Relaxed structures from a DFT study of a vacancy of Al at the 180° domain wall on (21-30) in wurtzite AlN

They can include metastable forms and reference structures, such as a clean host or a free molecule. Learned potentials proposed many of the starting structures, and made any amorphous part.

The defect with the wall at one place (Al107N108, charge -3), relaxed in r2SCAN+rVV10:
215
Lattice="9.9454 0 0 0 8.2116 0 -0.0002 2.931 27.5021" pbc="T T T"
N 2.637 0.244 0.372
N 7.609 0.244 0.372
Al 4.551 0.258 0.382
Al 9.523 0.258 0.382
N 0.148 1.991 0.712
Al 2.063 1.974 0.72
N 5.121 1.99 0.713
Al 7.036 1.974 0.72
N 2.629 5.53 1.391
Al 4.549 5.535 1.41
N 7.601 5.53 1.391
Al 9.521 5.536 1.407
N 0.158 7.285 1.706
Al 2.045 7.277 1.706
N 5.131 7.284 1.708
Al 7.018 7.277 1.706
N 2.64 2.594 2.384
Al 4.531 2.593 2.391
N 7.612 2.594 2.384
Al 9.504 2.594 2.389
N 0.153 4.347 2.718
N 5.126 4.346 2.723
Al 2.045 4.351 2.728
Al 7.017 4.351 2.728
N 2.633 7.871 3.392
Al 4.529 7.873 3.416
N 7.605 7.871 3.392
Al 9.502 7.875 3.413
N 0.146 1.42 3.73
N 5.119 1.419 3.734
Al 2.043 1.417 3.753
Al 7.016 1.417 3.754
N 2.632 4.936 4.409
Al 4.527 4.935 4.434
N 7.603 4.936 4.408
Al 9.5 4.938 4.426
N 0.144 6.697 4.739
N 5.117 6.695 4.745
Al 2.042 6.696 4.766
Al 7.015 6.697 4.766
N 2.631 2.003 5.424
N 7.602 2.004 5.425
Al 9.501 2.005 5.448
Al 4.527 2.003 5.451
N 0.144 3.764 5.744
Al 2.04 3.763 5.79
N 5.116 3.761 5.759
Al 7.012 3.763 5.788
N 2.63 7.283 6.435
N 7.602 7.283 6.435
Al 4.526 7.282 6.468
Al 9.5 7.285 6.463
N 0.143 0.829 6.768
Al 2.038 0.83 6.81
N 5.117 0.828 6.775
Al 7.015 0.831 6.811
N 2.632 4.348 7.452
Al 4.526 4.346 7.488
N 7.599 4.351 7.451
Al 9.498 4.351 7.468
N 0.144 6.104 7.771
Al 2.039 6.106 7.82
N 5.117 6.107 7.787
Al 7.011 6.108 7.82
N 2.632 1.414 8.469
Al 4.527 1.417 8.505
N 7.606 1.413 8.472
Al 9.507 1.422 8.51
N 0.14 3.183 8.759
N 5.125 3.172 8.798
Al 2.026 3.17 8.855
Al 7.021 3.171 8.851
N 2.64 6.7 9.477
Al 4.526 6.691 9.524
N 7.607 6.694 9.479
Al 9.501 6.681 9.512
N 0.145 8.417 9.789
N 5.13 8.442 9.815
Al 2.026 8.455 9.867
Al 7.022 8.452 9.873
N 2.651 3.765 10.493
Al 4.519 3.761 10.539
N 7.618 3.761 10.506
Al 9.517 3.752 10.552
N 0.146 5.513 10.797
Al 2.053 5.496 10.829
N 5.117 5.511 10.815
Al 7.039 5.5 10.839
N 2.636 9.046 11.495
N 7.606 9.048 11.511
Al 4.534 9.077 11.513
Al 9.54 9.093 11.518
N 0.197 2.539 11.679
N 5.153 2.571 11.789
Al 1.983 2.588 11.931
Al 7.047 2.581 11.911
Al 0.237 6.083 12.636
N 2.171 6.099 12.581
Al 5.239 6.132 12.623
N 7.134 6.102 12.586
Al 2.723 7.833 12.933
Al 7.75 7.816 12.947
N 4.648 7.863 12.935
N 9.652 7.855 12.907
N 2.725 3.126 13.513
Al 4.946 3.163 13.599
N 7.025 3.178 13.662
Al 2.749 4.905 13.906
Al 7.773 4.872 13.919
N 4.653 5.007 13.957
N 9.571 5.059 13.961
N 2.158 8.427 14.616
Al 5.258 8.441 14.614
N 7.133 8.424 14.61
Al 0.249 8.464 14.607
Al 2.745 1.979 14.924
Al 7.773 2.009 14.912
N 4.655 1.931 15.03
N 9.566 1.857 15.101
Al 0.255 5.476 15.58
N 2.169 5.496 15.632
Al 5.26 5.517 15.623
N 7.134 5.513 15.658
Al 2.746 7.255 15.946
Al 7.767 7.261 15.941
N 9.649 7.239 16.011
N 4.646 7.266 15.993
Al 0.257 2.563 16.599
Al 5.26 2.572 16.64
N 2.168 2.576 16.658
N 7.133 2.587 16.68
Al 2.753 4.328 16.953
N 4.65 4.334 17
Al 7.742 4.334 16.959
N 9.631 4.326 17.015
Al 0.273 7.87 17.641
Al 5.252 7.866 17.642
N 2.176 7.859 17.677
N 7.149 7.865 17.673
Al 2.759 9.621 17.977
N 4.655 9.615 18.035
Al 7.759 9.624 17.97
N 9.644 9.615 18.066
Al 0.277 4.927 18.654
N 2.177 4.929 18.692
Al 5.253 4.927 18.654
N 7.147 4.933 18.699
Al 2.765 6.687 18.994
N 4.663 6.686 19.033
Al 7.743 6.69 18.992
N 9.637 6.685 19.042
Al 0.284 10.212 19.695
N 2.181 10.211 19.717
Al 5.257 10.208 19.682
N 7.151 10.209 19.715
Al 2.768 3.757 20.013
N 4.664 3.757 20.049
Al 7.742 3.756 20.013
N 9.638 3.76 20.058
Al 0.28 7.279 20.697
N 2.179 7.278 20.725
Al 5.255 7.277 20.693
N 7.152 7.279 20.724
Al 2.77 9.036 21.036
Al 7.743 9.038 21.034
N 4.666 9.034 21.07
N 9.639 9.035 21.081
Al 0.281 4.348 21.717
N 2.179 4.347 21.739
Al 5.255 4.345 21.712
N 7.151 4.346 21.739
Al 2.767 6.105 22.052
N 4.665 6.104 22.077
Al 7.74 6.105 22.051
N 9.637 6.106 22.082
Al 0.28 9.625 22.743
Al 5.253 9.624 22.737
N 2.179 9.625 22.758
N 7.151 9.625 22.758
Al 2.767 3.174 23.068
N 4.664 3.174 23.091
Al 7.74 3.174 23.068
N 9.637 3.175 23.095
Al 5.251 6.692 23.749
Al 0.278 6.694 23.752
N 2.176 6.69 23.767
N 7.149 6.69 23.767
Al 2.766 8.448 24.088
N 4.662 8.45 24.11
Al 7.739 8.448 24.087
N 9.635 8.45 24.114
Al 0.277 3.759 24.775
N 2.169 3.764 24.778
Al 5.25 3.758 24.773
N 7.141 3.763 24.778
Al 2.764 5.517 25.112
N 4.654 5.515 25.117
Al 7.736 5.517 25.111
N 9.627 5.516 25.119
Al 0.277 9.045 25.799
N 2.164 9.037 25.794
Al 5.249 9.044 25.797
N 7.136 9.037 25.793
Al 2.746 10.787 26.093
N 4.666 10.792 26.109
Al 7.718 10.787 26.092
N 9.638 10.792 26.11
Al 0.258 6.136 26.783
N 2.173 6.12 26.788
Al 5.231 6.136 26.782
N 7.146 6.119 26.788
Al 2.744 7.852 27.12
N 4.658 7.866 27.129
Al 7.715 7.852 27.12
N 9.63 7.866 27.129

The defect with the wall at one place (Al107N108, charge -3), relaxed in r2SCAN+rVV10:
215
Lattice="9.9454 0 0 0 8.2116 0 -0.0002 2.931 27.5021" pbc="T T T"
N 2.636 0.244 0.372
N 7.608 0.244 0.371
Al 4.551 0.258 0.383
Al 9.523 0.259 0.382
N 0.147 1.991 0.712
Al 2.063 1.974 0.72
N 5.12 1.991 0.713
Al 7.035 1.974 0.72
N 2.628 5.53 1.391
Al 4.547 5.535 1.409
N 7.599 5.53 1.39
Al 9.52 5.536 1.407
N 0.157 7.285 1.706
Al 2.044 7.277 1.706
N 5.129 7.285 1.708
Al 7.016 7.277 1.705
N 2.638 2.595 2.384
Al 4.529 2.593 2.391
N 7.61 2.595 2.383
Al 9.502 2.594 2.389
N 0.151 4.348 2.717
N 5.123 4.347 2.722
Al 2.043 4.352 2.728
Al 7.015 4.352 2.727
N 2.63 7.872 3.391
Al 4.526 7.874 3.415
N 7.602 7.872 3.391
Al 9.499 7.875 3.413
N 0.143 1.42 3.73
N 5.116 1.42 3.734
Al 2.04 1.418 3.754
Al 7.013 1.418 3.753
N 2.628 4.937 4.407
Al 4.523 4.936 4.433
N 7.599 4.937 4.406
Al 9.496 4.939 4.425
N 0.14 6.698 4.739
N 5.113 6.696 4.745
Al 2.039 6.697 4.767
Al 7.012 6.698 4.766
N 2.627 2.004 5.424
N 7.599 2.005 5.424
Al 9.497 2.006 5.447
Al 4.523 2.004 5.451
N 0.14 3.764 5.741
Al 2.035 3.764 5.788
N 5.112 3.762 5.758
Al 7.007 3.764 5.785
N 2.625 7.285 6.435
N 7.597 7.285 6.434
Al 4.521 7.284 6.468
Al 9.496 7.287 6.464
N 0.138 0.832 6.769
Al 2.033 0.833 6.811
N 5.113 0.83 6.777
Al 7.011 0.832 6.811
N 2.627 4.35 7.449
N 7.593 4.352 7.446
Al 4.519 4.348 7.485
Al 9.491 4.352 7.462
N 0.139 6.103 7.769
Al 2.034 6.107 7.822
N 5.111 6.107 7.786
Al 7.006 6.108 7.819
N 2.626 1.42 8.471
Al 4.522 1.419 8.509
N 7.6 1.418 8.473
Al 9.504 1.424 8.515
N 0.135 3.189 8.755
N 5.118 3.177 8.797
Al 7.014 3.177 8.847
Al 2.021 3.178 8.855
N 2.63 6.698 9.477
Al 4.521 6.695 9.517
N 7.594 6.69 9.477
Al 9.494 6.682 9.505
N 0.136 8.416 9.79
N 5.12 8.447 9.818
Al 2.022 8.458 9.864
Al 7.018 8.452 9.863
N 2.639 3.773 10.495
Al 4.513 3.755 10.537
N 7.608 3.767 10.5
Al 9.512 3.75 10.543
N 0.151 5.523 10.819
N 5.119 5.519 10.836
Al 2.033 5.508 10.866
Al 7.012 5.508 10.873
N 2.645 9.034 11.515
N 7.614 9.032 11.526
Al 4.516 9.06 11.548
Al 9.514 9.069 11.55
N 0.178 2.523 11.66
N 5.149 2.567 11.788
Al 1.965 2.597 11.922
Al 7.05 2.588 11.898
N 2.636 6.129 12.504
Al 4.551 6.147 12.54
N 7.592 6.106 12.506
Al 9.533 6.118 12.552
N 0.151 7.869 12.842
Al 7.047 7.834 12.864
Al 2.047 7.857 12.85
N 5.123 7.88 12.857
N 2.689 3.122 13.511
Al 4.971 3.171 13.595
N 7.033 3.167 13.656
Al 2.7 4.883 13.932
Al 7.803 4.836 13.953
N 4.663 4.988 13.97
N 9.637 5.026 13.969
N 2.178 8.427 14.637
N 7.143 8.428 14.641
Al 0.237 8.463 14.646
Al 5.244 8.45 14.655
Al 2.747 1.974 14.916
Al 7.778 1.995 14.91
N 4.653 1.942 15.026
N 9.569 1.863 15.102
Al 0.272 5.476 15.583
N 2.175 5.5 15.646
Al 5.274 5.514 15.609
N 7.149 5.507 15.654
Al 2.758 7.255 15.943
Al 7.775 7.256 15.936
N 9.651 7.233 16.016
N 4.653 7.259 15.997
Al 0.266 2.566 16.6
Al 5.264 2.576 16.64
N 2.175 2.577 16.657
N 7.137 2.587 16.679
Al 2.765 4.327 16.958
N 4.661 4.337 17
Al 7.75 4.33 16.964
N 9.638 4.327 17.018
Al 0.281 7.868 17.647
Al 5.261 7.862 17.647
N 2.183 7.857 17.679
N 7.156 7.859 17.674
Al 2.764 9.619 17.975
N 4.661 9.613 18.032
Al 7.763 9.62 17.968
N 9.65 9.614 18.064
Al 0.284 4.925 18.657
N 2.184 4.927 18.695
Al 5.26 4.926 18.655
N 7.153 4.931 18.7
Al 2.771 6.686 18.996
N 4.669 6.684 19.035
Al 7.749 6.688 18.994
N 9.644 6.683 19.044
Al 0.289 10.21 19.695
N 2.187 10.21 19.717
Al 5.262 10.206 19.681
N 7.156 10.207 19.714
Al 2.774 3.755 20.015
N 4.67 3.755 20.049
Al 7.747 3.753 20.014
N 9.643 3.758 20.06
Al 0.286 7.278 20.699
N 2.184 7.277 20.726
Al 5.26 7.276 20.695
N 7.156 7.277 20.726
Al 2.774 9.035 21.036
Al 7.747 9.036 21.035
N 4.67 9.033 21.069
N 9.644 9.033 21.081
Al 0.285 4.346 21.718
N 2.183 4.346 21.74
Al 5.259 4.343 21.713
N 7.155 4.345 21.74
Al 2.771 6.103 22.053
N 4.668 6.102 22.078
Al 7.744 6.103 22.052
N 9.641 6.104 22.083
Al 0.283 9.624 22.744
Al 5.256 9.623 22.737
N 2.182 9.624 22.758
N 7.154 9.624 22.757
Al 2.77 3.173 23.069
N 4.667 3.172 23.092
Al 7.743 3.172 23.068
N 9.64 3.173 23.096
Al 5.254 6.691 23.75
Al 0.281 6.692 23.753
N 2.179 6.689 23.768
N 7.151 6.689 23.767
Al 2.768 8.447 24.088
N 4.665 8.449 24.11
Al 7.741 8.447 24.088
N 9.637 8.449 24.114
Al 0.279 3.759 24.776
N 2.171 3.763 24.778
Al 5.251 3.758 24.773
N 7.143 3.763 24.778
Al 2.765 5.516 25.113
N 4.656 5.515 25.117
Al 7.738 5.516 25.112
N 9.628 5.515 25.119
Al 0.277 9.045 25.799
N 2.164 9.037 25.794
Al 5.25 9.044 25.797
N 7.136 9.037 25.793
Al 2.747 10.786 26.093
N 4.667 10.791 26.11
Al 7.719 10.786 26.093
N 9.639 10.791 26.111
Al 0.258 6.136 26.784
N 2.174 6.119 26.788
Al 5.231 6.136 26.783
N 7.146 6.119 26.788
Al 2.743 7.852 27.12
N 4.658 7.866 27.129
Al 7.715 7.852 27.119
N 9.63 7.866 27.129

The defect with the wall at one place (Al107N108, charge -3), relaxed in r2SCAN+rVV10:
215
Lattice="9.9454 0 0 0 8.2116 0 -0.0002 2.931 27.5021" pbc="T T T"
N 2.642 0.243 0.374
N 7.614 0.243 0.373
Al 4.556 0.258 0.384
Al 9.528 0.258 0.384
N 0.153 1.99 0.713
Al 2.068 1.974 0.721
N 5.126 1.99 0.713
Al 7.041 1.974 0.72
N 2.634 5.53 1.392
Al 4.554 5.534 1.41
N 7.605 5.53 1.391
Al 9.526 5.535 1.408
N 0.163 7.284 1.707
Al 2.05 7.276 1.707
N 5.136 7.284 1.709
Al 7.022 7.276 1.707
N 2.645 2.593 2.385
Al 4.535 2.592 2.391
N 7.617 2.593 2.384
Al 9.508 2.593 2.39
N 0.158 4.346 2.718
N 5.13 4.345 2.722
Al 2.049 4.351 2.729
Al 7.021 4.351 2.728
N 2.637 7.869 3.393
Al 4.533 7.872 3.417
N 7.609 7.869 3.393
Al 9.506 7.873 3.415
N 0.15 1.418 3.73
N 5.123 1.418 3.733
Al 2.048 1.415 3.755
Al 7.021 1.415 3.753
N 2.636 4.935 4.408
Al 4.531 4.934 4.433
N 7.607 4.935 4.407
Al 9.504 4.936 4.427
N 0.148 6.695 4.741
N 5.121 6.694 4.746
Al 2.047 6.695 4.769
Al 7.02 6.695 4.768
N 2.635 2.001 5.425
N 7.607 2.002 5.424
Al 9.506 2.002 5.449
Al 4.531 2.001 5.451
N 0.148 3.761 5.742
Al 2.043 3.761 5.788
N 5.12 3.759 5.756
Al 7.016 3.761 5.786
N 2.634 7.282 6.437
N 7.606 7.28 6.437
Al 4.53 7.28 6.47
Al 9.505 7.283 6.467
N 0.148 0.827 6.769
Al 2.042 0.829 6.812
N 5.121 0.826 6.775
Al 7.019 0.828 6.81
N 2.636 4.346 7.449
N 7.604 4.348 7.446
Al 4.529 4.344 7.483
Al 9.501 4.348 7.466
N 0.148 6.099 7.773
Al 2.043 6.103 7.824
N 5.12 6.102 7.787
Al 7.016 6.102 7.822
N 2.635 1.416 8.473
Al 4.532 1.415 8.508
N 7.611 1.412 8.47
Al 9.514 1.418 8.514
N 0.142 3.183 8.759
N 5.132 3.172 8.791
Al 7.028 3.172 8.846
Al 2.027 3.174 8.853
N 2.641 6.694 9.48
Al 4.533 6.686 9.522
N 7.606 6.68 9.483
Al 9.506 6.674 9.514
N 0.145 8.411 9.789
N 5.132 8.439 9.811
Al 7.028 8.444 9.855
Al 2.03 8.454 9.865
N 2.655 3.772 10.486
Al 4.528 3.757 10.525
N 7.615 3.756 10.504
Al 9.525 3.739 10.556
N 0.155 5.514 10.827
N 5.131 5.517 10.846
Al 2.044 5.506 10.865
Al 7.027 5.502 10.875
N 2.659 9.015 11.523
Al 4.53 9.036 11.542
N 7.622 9.021 11.514
Al 9.526 9.067 11.551
N 0.227 2.513 11.659
N 5.131 2.556 11.779
Al 2.015 2.584 11.907
Al 7.037 2.567 11.895
N 2.649 6.096 12.529
N 7.624 6.092 12.537
Al 4.522 6.115 12.577
Al 9.525 6.074 12.588
N 0.136 7.856 12.838
Al 2.04 7.833 12.851
Al 7.06 7.843 12.865
N 5.133 7.864 12.854
N 2.754 3.197 13.508
N 7.097 3.101 13.625
Al 4.812 3.177 13.565
Al 1.993 4.858 13.854
Al 7.087 4.892 13.894
N 0.16 5.039 13.914
N 5.126 5.002 13.901
N 2.176 8.437 14.626
N 7.152 8.438 14.641
Al 0.241 8.458 14.637
Al 5.25 8.468 14.642
Al 2.73 1.992 14.918
Al 7.821 2.009 14.895
N 4.632 1.95 15.017
N 9.61 1.866 15.104
Al 0.261 5.506 15.634
N 2.205 5.51 15.678
Al 5.233 5.539 15.653
N 7.152 5.532 15.691
Al 2.759 7.259 15.932
Al 7.763 7.276 15.947
N 9.633 7.246 16.018
N 4.651 7.284 15.995
Al 0.272 2.572 16.61
Al 5.272 2.579 16.624
N 2.176 2.587 16.66
N 7.146 2.59 16.667
Al 2.773 4.334 16.959
N 4.666 4.336 17.008
Al 7.753 4.332 16.961
N 9.635 4.331 17.026
Al 0.282 7.879 17.648
N 2.182 7.868 17.676
Al 5.259 7.875 17.65
N 7.152 7.872 17.683
Al 2.768 9.627 17.974
N 4.665 9.625 18.028
Al 7.762 9.631 17.969
N 9.648 9.622 18.068
Al 0.289 4.93 18.665
N 2.186 4.93 18.703
Al 5.264 4.93 18.662
N 7.156 4.935 18.703
Al 2.77 6.691 18.992
N 4.67 6.69 19.033
Al 7.75 6.693 18.995
N 9.646 6.69 19.043
Al 0.292 10.215 19.699
N 2.19 10.214 19.718
Al 5.264 10.213 19.68
N 7.157 10.214 19.715
Al 2.776 3.76 20.019
Al 7.75 3.759 20.017
N 4.673 3.76 20.053
N 9.645 3.762 20.064
Al 0.288 7.282 20.7
N 2.187 7.281 20.726
Al 5.262 7.28 20.695
N 7.158 7.281 20.727
Al 2.777 9.039 21.036
Al 7.749 9.04 21.035
N 4.673 9.037 21.068
N 9.646 9.037 21.083
Al 0.288 4.35 21.722
N 2.186 4.348 21.744
Al 5.262 4.347 21.716
N 7.158 4.349 21.743
Al 2.774 6.107 22.053
N 4.671 6.106 22.078
Al 7.747 6.107 22.053
N 9.644 6.108 22.083
Al 0.286 9.626 22.745
Al 5.259 9.626 22.737
N 2.186 9.627 22.759
N 7.157 9.627 22.758
Al 2.774 3.175 23.071
N 4.67 3.175 23.093
Al 7.747 3.175 23.07
N 9.643 3.176 23.098
Al 0.284 6.695 23.754
N 2.183 6.691 23.769
Al 5.257 6.694 23.75
N 7.155 6.691 23.769
Al 2.772 8.449 24.089
Al 7.745 8.449 24.088
N 4.669 8.451 24.11
N 9.641 8.452 24.115
Al 0.283 3.76 24.778
N 2.175 3.764 24.78
Al 5.256 3.759 24.775
N 7.147 3.764 24.78
Al 2.769 5.518 25.113
N 4.66 5.516 25.118
Al 7.742 5.518 25.113
N 9.633 5.517 25.12
Al 0.282 9.046 25.8
N 2.169 9.038 25.795
Al 5.255 9.045 25.798
N 7.141 9.038 25.794
Al 2.751 10.787 26.095
N 4.671 10.792 26.11
Al 7.724 10.787 26.094
N 9.644 10.792 26.112
Al 0.263 6.137 26.785
N 2.179 6.12 26.789
Al 5.236 6.136 26.784
N 7.151 6.12 26.789
Al 2.749 7.852 27.121
N 4.663 7.867 27.129
Al 7.72 7.852 27.12
N 9.635 7.867 27.129

The defect with the wall at one place (Al107N108, charge -3), relaxed in r2SCAN+rVV10:
215
Lattice="9.9454 0 0 0 8.2116 0 -0.0002 2.931 27.5021" pbc="T T T"
N 2.641 0.243 0.374
N 7.612 0.243 0.373
Al 4.555 0.257 0.384
Al 9.527 0.258 0.383
N 0.152 1.989 0.712
Al 2.067 1.974 0.721
N 5.125 1.989 0.713
Al 7.04 1.974 0.72
N 2.634 5.53 1.393
Al 4.553 5.534 1.41
N 7.605 5.53 1.391
Al 9.525 5.535 1.407
N 0.163 7.283 1.706
Al 2.05 7.276 1.707
N 5.135 7.283 1.708
Al 7.022 7.276 1.706
N 2.645 2.593 2.385
Al 4.535 2.591 2.392
N 7.617 2.593 2.383
Al 9.508 2.592 2.389
N 0.159 4.346 2.716
N 5.131 4.345 2.722
Al 7.022 4.35 2.726
Al 2.05 4.35 2.729
N 2.638 7.869 3.393
Al 4.534 7.871 3.416
N 7.61 7.869 3.391
Al 9.507 7.873 3.413
N 0.152 1.418 3.729
N 5.125 1.417 3.733
Al 2.049 1.415 3.755
Al 7.022 1.415 3.752
N 2.638 4.934 4.408
Al 4.533 4.934 4.434
N 7.609 4.935 4.404
Al 9.506 4.936 4.424
N 0.15 6.695 4.739
N 5.123 6.693 4.745
Al 2.049 6.694 4.768
Al 7.022 6.694 4.765
N 2.638 2.001 5.425
N 7.61 2.001 5.421
Al 9.508 2.002 5.447
Al 4.534 2 5.45
N 0.152 3.761 5.738
Al 2.047 3.761 5.789
N 5.123 3.759 5.756
Al 7.019 3.76 5.781
N 2.638 7.282 6.436
N 7.609 7.281 6.433
Al 4.533 7.279 6.468
Al 9.508 7.284 6.463
N 0.152 0.827 6.766
Al 2.046 0.829 6.813
N 5.125 0.826 6.775
Al 7.024 0.828 6.807
N 7.608 4.349 7.438
N 2.641 4.345 7.451
Al 4.534 4.342 7.484
Al 9.505 4.348 7.46
N 0.154 6.098 7.767
Al 2.049 6.102 7.823
N 5.125 6.102 7.785
Al 7.021 6.102 7.817
N 2.64 1.415 8.475
Al 4.536 1.414 8.507
N 7.618 1.412 8.465
Al 9.521 1.419 8.512
N 0.148 3.186 8.751
N 5.138 3.17 8.794
Al 7.035 3.172 8.837
Al 2.033 3.174 8.856
N 2.647 6.693 9.479
Al 4.539 6.688 9.519
N 7.612 6.683 9.473
Al 9.511 6.673 9.505
N 0.15 8.407 9.785
N 5.14 8.441 9.812
Al 7.037 8.445 9.853
Al 2.036 8.452 9.869
Al 9.527 3.743 10.549
N 2.675 3.775 10.491
Al 4.55 3.756 10.53
N 7.618 3.764 10.488
N 0.163 5.518 10.821
N 5.142 5.52 10.84
Al 2.053 5.51 10.866
Al 7.037 5.509 10.87
N 2.672 9.005 11.524
Al 4.547 9.034 11.539
N 7.617 9.022 11.51
Al 9.527 9.069 11.539
N 0.252 2.504 11.62
N 5.13 2.567 11.823
Al 2.028 2.574 11.883
Al 7.063 2.585 11.899
N 2.66 6.095 12.53
N 7.621 6.114 12.527
Al 4.539 6.101 12.568
Al 9.525 6.081 12.575
Al 2.037 7.841 12.891
N 0.155 7.87 12.853
N 5.15 7.86 12.878
Al 7.041 7.858 12.89
N 2.699 3.155 13.56
Al 4.624 3.173 13.575
N 7.4 3.156 13.553
Al 1.987 4.878 13.854
Al 7.117 4.883 13.868
N 5.125 4.955 13.885
N 0.17 5.067 13.905
N 2.661 8.449 14.547
N 7.6 8.432 14.571
Al 4.559 8.481 14.554
Al 9.533 8.478 14.55
Al 1.993 1.98 14.862
N 5.13 1.969 14.938
Al 7.109 1.996 14.871
N 0.184 1.849 15.06
Al 0.251 5.514 15.628
Al 5.233 5.529 15.636
N 2.194 5.509 15.681
N 7.136 5.512 15.677
Al 2.737 7.241 15.966
Al 7.727 7.234 15.985
N 9.608 7.23 16.036
N 4.659 7.26 16.009
Al 0.266 2.578 16.67
N 2.208 2.61 16.706
Al 5.235 2.586 16.665
N 7.148 2.587 16.707
Al 2.777 4.338 16.964
N 4.666 4.344 17.009
Al 7.754 4.326 16.954
N 9.628 4.335 17.027
Al 0.276 7.887 17.629
Al 5.251 7.869 17.645
N 2.17 7.875 17.679
N 7.136 7.869 17.69
Al 2.766 9.632 17.977
N 4.658 9.616 18.036
Al 7.746 9.623 17.991
N 9.624 9.62 18.073
Al 0.284 4.94 18.665
N 2.18 4.941 18.708
Al 5.26 4.937 18.664
N 7.153 4.936 18.701
Al 2.762 6.697 18.999
N 4.661 6.693 19.038
Al 7.748 6.691 19.001
N 9.641 6.699 19.043
Al 0.285 10.215 19.704
N 2.181 10.213 19.725
Al 5.255 10.212 19.689
N 7.147 10.213 19.726
Al 2.767 3.762 20.017
Al 7.744 3.76 20.017
N 4.666 3.76 20.051
N 9.64 3.764 20.062
Al 0.282 7.284 20.7
N 2.18 7.285 20.731
Al 5.255 7.28 20.698
N 7.152 7.282 20.73
Al 2.769 9.041 21.043
Al 7.743 9.04 21.043
N 4.666 9.037 21.073
N 9.638 9.039 21.085
N 2.18 4.349 21.745
Al 5.256 4.347 21.716
N 7.152 4.349 21.743
Al 0.283 4.351 21.721
Al 2.768 6.108 22.055
N 4.666 6.106 22.08
Al 7.742 6.107 22.055
N 9.639 6.108 22.084
Al 0.281 9.627 22.748
Al 5.254 9.626 22.741
N 2.18 9.628 22.764
N 7.151 9.627 22.763
Al 2.769 3.176 23.072
N 4.665 3.175 23.094
Al 7.742 3.176 23.071
N 9.638 3.177 23.098
Al 0.28 6.695 23.754
N 2.178 6.691 23.77
Al 5.253 6.693 23.752
N 7.15 6.691 23.77
Al 2.768 8.449 24.092
Al 7.741 8.449 24.091
N 4.664 8.451 24.112
N 9.637 8.451 24.116
Al 0.279 3.76 24.778
N 2.171 3.765 24.781
Al 5.252 3.759 24.776
N 7.143 3.764 24.78
Al 2.766 5.518 25.114
N 4.657 5.516 25.119
Al 7.739 5.518 25.114
N 9.629 5.517 25.12
Al 0.279 9.045 25.801
N 2.166 9.038 25.797
Al 5.252 9.045 25.799
N 7.138 9.038 25.796
Al 2.748 10.787 26.095
N 4.668 10.792 26.11
Al 7.721 10.787 26.094
N 9.641 10.792 26.111
Al 0.262 6.136 26.785
N 2.177 6.12 26.79
Al 5.233 6.135 26.784
N 7.148 6.12 26.789
Al 2.747 7.852 27.122
N 4.661 7.866 27.13
Al 7.718 7.852 27.12
N 9.633 7.866 27.129
